Relaxed surfaces of Hf3Fe2Si3 (Cmcm)

Miller indices refer to the conventional cell with roughly a = 3.9 Å, b = 9.9 Å, c = 12.9 Å. A slab's termination, or an adsorbate's site, needn't be the most stable one. Unless it was free, the lattice is the bulk crystal's, which may come from another functional.

A (001) slab (8 Fe, 12 Hf and 12 Si atoms), relaxed in r2SCAN with the first 16 atoms held:
32
Lattice="5.3443 0 0 -2.6489 7.1125 0 0 0 26.2256" pbc="T T F"
Hf 1.549 1.44 6.409
Hf 2.896 4.996 6.409
Fe 3.981 2.57 6.766
Fe -0.016 6.126 6.766
Si 4.4 0.368 7.091
Si 0.403 3.924 7.091
Si 2.385 3.148 8.334
Si -1.611 6.704 8.334
Fe 2.764 0.952 8.852
Fe -1.232 4.508 8.852
Hf -0.047 2.055 9.256
Hf 1.301 5.611 9.256
Si 3.804 0.591 10.994
Hf 2.591 3.089 10.994
Si -0.193 4.147 10.994
Hf -1.405 6.646 10.994
Hf -0.039 2.056 12.713
Hf 1.309 5.612 12.713
Fe 2.745 0.974 13.161
Fe -1.251 4.53 13.161
Si 2.4 3.147 13.71
Si -1.597 6.704 13.71
Si 4.336 0.387 14.72
Si 0.34 3.943 14.72
Fe 4.026 2.544 15.371
Fe 0.029 6.1 15.371
Hf 1.332 1.521 15.713
Hf 2.68 5.077 15.713
Hf 3.9 0.546 17.31
Hf -0.097 4.102 17.31
Si 2.786 3.004 17.483
Si -1.211 6.561 17.483

A (001) slab (8 Fe, 12 Hf and 12 Si atoms), relaxed in r2SCAN with the first 16 atoms held:
32
Lattice="5.3443 0 0 -2.6489 7.1125 0 0 0 26.2256" pbc="T T F"
Si 2.778 3.002 6.244
Si -1.219 6.558 6.244
Hf 3.893 0.542 6.409
Hf -0.104 4.099 6.409
Hf 1.327 1.519 8.016
Hf 2.675 5.075 8.016
Fe 3.997 2.556 8.371
Fe 0 6.113 8.371
Si 4.321 0.392 8.996
Si 0.325 3.948 8.996
Si 2.368 3.157 10.038
Si -1.628 6.713 10.038
Fe 2.745 0.965 10.578
Fe -1.251 4.521 10.578
Hf -0.047 2.055 10.994
Hf 1.301 5.611 10.994
Si 3.812 0.584 12.738
Hf 2.601 3.083 12.729
Si -0.185 4.14 12.738
Hf -1.395 6.64 12.729
Hf -0.052 2.055 14.496
Hf 1.296 5.611 14.496
Fe 2.767 0.95 14.884
Fe -1.229 4.506 14.884
Si 2.387 3.145 15.397
Si -1.609 6.701 15.397
Si 4.402 0.365 16.654
Si 0.406 3.921 16.654
Fe 3.979 2.569 16.97
Fe -0.018 6.125 16.97
Hf 1.55 1.437 17.327
Hf 2.897 4.994 17.327

A (001) slab with O added as an adsorbate (16 Fe, 24 Hf, 1 O and 24 Si atoms, net moment 0.5 μB), relaxed in r2SCAN with the first 32 atoms held:
65
Lattice="2.6954 7.1125 0 -10.6886 0 0 0 0 26.2256" pbc="T T F"
Si -7.911 3.002 6.244
Si -2.566 3.002 6.244
Si -6.563 6.558 6.244
Si -1.219 6.558 6.244
Hf -6.796 0.542 6.409
Hf -1.451 0.542 6.409
Hf -5.448 4.099 6.409
Hf -0.104 4.099 6.409
Hf -9.361 1.519 8.016
Hf -4.017 1.519 8.016
Hf -8.013 5.075 8.016
Hf -2.669 5.075 8.016
Fe -6.692 2.556 8.371
Fe -1.348 2.556 8.371
Fe -5.344 6.113 8.371
Fe 0 6.113 8.371
Si -6.367 0.392 8.996
Si -1.023 0.392 8.996
Si -5.019 3.948 8.996
Si 0.325 3.948 8.996
Si -8.32 3.157 10.038
Si -2.976 3.157 10.038
Si -6.973 6.713 10.038
Si -1.628 6.713 10.038
Fe -7.943 0.965 10.578
Fe -2.599 0.965 10.578
Fe -6.596 4.521 10.578
Fe -1.251 4.521 10.578
Hf -5.391 2.055 10.994
Hf -0.047 2.055 10.994
Hf -4.044 5.611 10.994
Hf 1.301 5.611 10.994
Si -6.879 0.585 12.743
Si -1.547 0.59 12.73
Hf -8.083 3.084 12.707
Hf -2.747 3.087 12.724
Si -5.524 4.144 12.744
Si -0.185 4.141 12.734
Hf -1.401 6.638 12.725
Hf -6.74 6.637 12.762
Hf -0.06 2.022 14.477
Hf -5.406 2.061 14.508
Hf -4.036 5.615 14.494
Hf 1.31 5.64 14.477
Fe -1.246 4.506 14.849
Fe -7.919 0.938 14.909
Fe -2.588 0.955 14.875
Fe -6.56 4.533 14.91
Si -8.275 3.14 15.323
Si -2.961 3.145 15.389
Si -1.612 6.697 15.387
Si -6.976 6.72 15.491
Si 0.349 3.94 16.507
Si -6.29 0.326 16.632
Si -4.908 3.947 16.638
Si -0.962 0.374 16.705
Fe -1.354 2.575 16.946
Fe -0.003 6.107 16.937
Fe -6.628 2.542 17.003
Fe -5.415 6.134 17.062
Hf -3.758 1.415 17.316
Hf -2.435 4.992 17.323
Hf -9.145 1.642 17.425
Hf -7.942 4.834 17.431
O -7.932 3.007 18.394
